Relaxed structures from a DFT study of these cases:
- an inhibitor layer of 2,2,6,6-tetramethyl-3,5-heptanedione (enol) (bound by Hthd + NH2* → C11H19O2* + NH3) on amorphous Si3N4 with 4.3 NH2 and 4.3 NH per nm²
- a full inhibitor layer of 2,2,6,6-tetramethyl-3,5-heptanedione (enol) (bound by Hthd + NH2* → C11H19O2* + NH3) on amorphous Si3N4 with 4.3 NH2 and 4.3 NH per nm²

They can include metastable forms and reference structures, such as a clean host or a free molecule. Learned potentials proposed many of the starting structures, and made any amorphous part.

A slab (H28N46Si31), relaxed in r2SCAN+rVV10 with the first 39 atoms held:
105
Lattice="10.7284 0 0 0.5929 10.8538 0 0 0 30" pbc="T T F"
H 2.188 4.547 6
H 5.754 2.33 6.18
H 10.494 4.261 6.169
H 3.997 7.335 6.398
H 6.981 8.052 6.417
H 3.483 2.948 6.589
H 6.258 10.457 6.727
H 5.228 4.859 6.786
Si 1.007 4.577 6.898
H 1.956 8.568 7.009
H 10.335 1.802 7.178
N 3.734 6.919 7.282
Si 5.192 1.868 7.478
N 3.711 2.662 7.536
N 8.811 6.255 7.483
H 2.967 10.382 7.474
N 5.474 0.144 7.553
H 8.732 0.884 7.606
H 11.187 8.916 7.608
N 0.959 6.191 7.706
Si 7.428 7.49 7.714
N 8.138 0.096 7.828
Si 4.791 5.75 7.882
Si 2.231 7.385 7.867
N 10.335 8.554 8.019
N 1.193 3.546 8.275
Si 10.277 6.88 8.401
N 3.258 10.443 8.433
Si 10.619 2.415 8.501
N 6.178 6.616 8.522
Si 6.697 0.455 8.707
N 6.376 2.136 8.839
Si 2.889 3.427 8.774
Si 9.291 9.658 8.783
Si 8.696 4.95 8.914
N 7.897 8.588 8.904
N 9.094 3.269 8.985
N 3.942 4.813 9.137
N 2.371 7.853 9.543
Si 2.254 0.796 9.613
N 0.534 1.143 9.567
Si 3.473 9.262 9.639
Si 7.493 3.032 9.843
N 9.795 5.968 9.787
N 7.275 4.749 9.898
N 3.074 2.262 9.995
N 4.974 8.64 9.991
Si 6.623 8.931 10.008
Si 6.406 6.202 10.218
N 7.101 10.533 10.34
N 9.649 10.517 10.304
Si 3.917 5.082 10.822
N 3.397 10.564 10.811
Si 10.521 0.266 10.902
Si 1.999 7.076 11.109
N 6.937 7.641 11.147
N 4.997 6.272 11.229
N 2.304 5.345 11.286
Si 10.056 5.751 11.448
N 7.772 2.461 11.466
Si 8.433 10.294 11.488
Si 3.637 2.435 11.624
N 4.631 3.776 11.61
Si 4.783 7.947 11.631
N 0.958 9.683 11.623
N 0.41 7.051 11.741
N 10.532 4.109 11.803
N 3.077 8.016 12.145
N 4.718 1.245 12.23
N 10.446 1.354 12.277
Si 9.426 2.79 12.269
N 8.965 8.82 12.314
Si 4.325 10.699 12.28
Si 1.456 4.259 12.396
Si 10.64 8.552 12.409
Si 6.428 1.74 12.527
H 5.049 4.043 12.492
N 8.75 6.038 12.512
N 2.204 2.681 12.579
Si 7.897 7.488 12.561
N 5.223 9.284 12.694
H 6.187 9.576 12.83
N 7.268 0.279 12.858
Si 2.132 9.352 12.856
H 8.522 5.276 13.144
Si 1.239 1.392 13.236
N 2.909 10.829 13.331
H 8.17 10.846 13.773
N 6.231 2.742 13.898
N 9.004 3.286 13.878
N 0.846 8.776 13.875
N 1.468 4.987 13.958
N 6.977 7.409 14.001
H 6.813 3.543 14.084
H 1.864 5.909 14.055
H 6.239 8.053 14.237
H 5.343 2.759 14.37
H 9.823 3.614 14.38
H 8.507 2.627 14.463
H 0.936 8.07 14.591
N 0.757 1.81 14.841
H 1.674 4.398 14.75
H 7.429 7.035 14.821
H 10.611 1.394 15.133
H 1.458 1.577 15.533

A slab (C11H45N45O2Si31), relaxed in r2SCAN+rVV10 with the first 39 atoms held:
134
Lattice="10.7284 0 0 0.5929 10.8538 0 0 0 30" pbc="T T F"
H 2.188 4.547 6
H 5.754 2.33 6.18
H 10.494 4.261 6.169
H 3.997 7.335 6.398
H 6.981 8.052 6.417
H 3.483 2.948 6.589
H 6.258 10.457 6.727
H 5.228 4.859 6.786
Si 1.007 4.577 6.898
H 1.956 8.568 7.009
H 10.335 1.802 7.178
N 3.734 6.919 7.282
Si 5.192 1.868 7.478
N 3.711 2.662 7.536
N 8.811 6.255 7.483
H 2.967 10.382 7.474
N 5.474 0.144 7.553
H 8.732 0.884 7.606
H 11.187 8.916 7.608
N 0.959 6.191 7.706
Si 7.428 7.49 7.714
N 8.138 0.096 7.828
Si 4.791 5.75 7.882
Si 2.231 7.385 7.867
N 10.335 8.554 8.019
N 1.193 3.546 8.275
Si 10.277 6.88 8.401
N 3.258 10.443 8.433
Si 10.619 2.415 8.501
N 6.178 6.616 8.522
Si 6.697 0.455 8.707
N 6.376 2.136 8.839
Si 2.889 3.427 8.774
Si 9.291 9.658 8.783
Si 8.696 4.95 8.914
N 7.897 8.588 8.904
N 9.094 3.269 8.985
N 3.942 4.813 9.137
N 2.371 7.853 9.543
Si 2.255 0.792 9.618
N 0.531 1.13 9.563
Si 3.485 9.259 9.629
Si 7.503 3.03 9.841
N 9.796 5.97 9.78
N 7.274 4.742 9.889
N 3.066 2.263 10.003
N 4.977 8.621 9.995
Si 6.635 8.918 10.034
Si 6.425 6.2 10.213
N 9.637 10.496 10.326
N 7.096 10.53 10.352
Si 3.927 5.089 10.826
N 3.421 10.557 10.811
Si 10.515 0.255 10.9
Si 1.971 7.058 11.098
N 7.03 7.593 11.098
N 5.017 6.278 11.249
N 2.303 5.334 11.273
Si 10.038 5.742 11.431
N 7.805 2.479 11.462
Si 8.411 10.298 11.527
Si 3.651 2.448 11.627
N 4.63 3.789 11.613
Si 4.712 7.94 11.616
N 0.958 9.675 11.625
N 10.528 4.11 11.769
N 0.389 7.041 11.756
N 3.04 7.984 12.138
N 4.739 1.273 12.247
N 10.488 1.353 12.271
Si 9.448 2.783 12.278
Si 4.384 10.704 12.259
Si 1.431 4.248 12.368
Si 10.641 8.555 12.433
N 8.966 8.829 12.389
Si 6.467 1.761 12.537
H 5.12 3.992 12.481
N 8.741 6.01 12.507
Si 7.913 7.484 12.544
N 2.209 2.699 12.593
N 5.239 9.273 12.599
Si 2.147 9.349 12.836
N 7.296 0.311 12.887
Si 1.273 1.374 13.21
H 8.536 5.285 13.185
N 2.934 10.826 13.316
H 5.863 9.163 13.389
H 7.772 0.181 13.775
N 6.277 2.893 13.808
N 9.123 3.217 13.924
N 0.877 8.78 13.882
N 1.313 4.897 13.976
H 0.97 5.851 14
N 6.953 7.528 13.983
H 7.136 3.318 14.149
H 6.297 6.763 14.09
H 9.918 3.737 14.292
H 9.008 2.4 14.526
H 5.638 2.652 14.549
H 2.171 4.86 14.511
H 0.999 8.1 14.618
O 0.838 1.676 14.794
H 3.628 1.722 14.772
H 7.463 7.643 14.846
O 8.953 0.655 15.325
H 2.913 3.154 15.517
H 7.931 9.644 15.61
C 3.386 2.194 15.723
H 3.872 10.295 15.8
H 9.232 8.474 15.87
C 1.101 1.113 15.965
C 9.515 0.175 16.311
H 4.316 2.376 16.269
C 8.518 9.133 16.373
C 2.492 1.308 16.585
C 0.157 0.429 16.67
C 3.766 10.795 16.764
H 7.848 8.525 16.988
H 7.055 0.748 17.148
H 4.168 0.086 17.194
C 9.253 10.148 17.251
H 3.197 10.147 17.431
H 0.491 0.027 17.613
C 7.637 0.229 17.911
H 1.846 2.962 17.852
H 10.829 8.784 17.89
C 2.334 1.99 17.956
C 10.043 9.404 18.326
H 3.322 2.148 18.395
H 8.132 0.977 18.536
H 7.549 10.508 18.543
H 1.748 1.388 18.65
H 9.369 8.747 18.882
H 10.499 10.085 19.048
